Computed properties of Na2ZrCl6 (I4/m)

This crystal was derived from K2ZrCl6 (I4/m; itself a constructed crystal) by replacing K by Na.

Method
r2SCAN: meta-GGA DFT (our DFT code), gave the structure
G0W0@PBE: many-body GW (VASP), at the r2SCAN geometry
PBEsol: plane-wave DFT (our DFT code), relaxed for itself

Computing times, on virtual CPUs of a shared AMD EPYC server
Method | k-points | One run
r2SCAN (our DFT code) | 5×5×5 | 33 s on 1 CPU
PBEsol (our DFT code) | 5×5×5 | 20 s on 1 CPU
r2SCAN+D3(BJ)-ATM (our DFT code) | 5×5×5 | 22 s on 1 CPU
HSE06 (our DFT code) | 3×3×3 | 33 s on 1 CPU
PBE0 (our DFT code) | 3×3×3 | 37 s on 1 CPU
G0W0@PBE (VASP) | 3×3×3 | not given
evGW@r2SCAN (VASP) | 2×2×2 | not given
G0W0+BSE (VASP) | 4×4×4 | not given
One run is the wall time to compute the 9-atom cell from scratch, at fixed geometry with those k-points, plus any analysis of its bands, orbitals and charges, which differs between methods. The time of a method with +BSE in its name includes its semilocal bands and screening, but not the run whose gap it borrows.

The cell's proportions changed by 25% as it relaxed. A machine-learned potential finds that this structure, once disturbed, distorts and gains at least 28 meV per atom. The G0W0@PBE gap is rough, as its basis and k-mesh aren't fully converged.

Structure
The crystal is tetragonal (I4/m). Its primitive cell in POSCAR format:
Na2ZrCl6
1.0
-3.7748 3.7748 4.3497
3.7748 -3.7748 4.3497
3.7748 3.7748 -4.3497
Cl Na Zr
6 2 1
Direct
0.2787 0.2787 0
0.7213 0.7213 0
0.3041 0.1319 0.436
0.6959 0.8681 0.564
0.1319 0.6959 0.8278
0.8681 0.3041 0.1722
0.75 0.25 0.5
0.25 0.75 0.5
0 0 0

Properties
Method | Band gap (eV) | Formation energy (eV/atom) | Volume per atom (Å³) | Mean electronic permittivity
r2SCAN | 3.96 | −2.083 | 27.55 | 2.77
G0W0@PBE | 6.24 | n/a | n/a | n/a
PBEsol | 3.52 | −1.854 | 26.87 | 2.99

In r2SCAN the gap is nearly direct; the valence edge is mainly Cl p; the conduction edge is mainly Zr d. evGW@r2SCAN tends to overestimate gaps. The self-consistent evGW@r2SCAN in the program VASP gives a band gap of 7.49 eV. Local-orbital LDA in the program SIESTA has no result, as it relaxes the crystal to another structure. Excitons were added by the Bethe-Salpeter equation (G0W0+BSE, in VASP), on PBEsol bands moved rigidly to the gap of G0W0@PBE. In tests, such excitons' binding energies lay up to 35% above those of published calculations. The ions are held still. In a polar crystal their screening weakens the real binding, at times severalfold if it is well under 1 eV. The equation's k-mesh and limited bands can put its refractive index 5% off, or 10% near the absorption edge. Too narrow a borrowed gap puts the excitons too low by as much, and an index too high. In G0W0+BSE, the lowest direct exciton's binding energy is 1.85 eV, the lowest bright exciton's energy is 4.64 eV and the mean refractive index at 589 nm is 1.79. The binding energy counts from the smallest direct gap, and that exciton is dark or weak.

Stability
At 0 K, r2SCAN finds it unstable, with imaginary vibration at the zone centre (down to 56i cm⁻¹).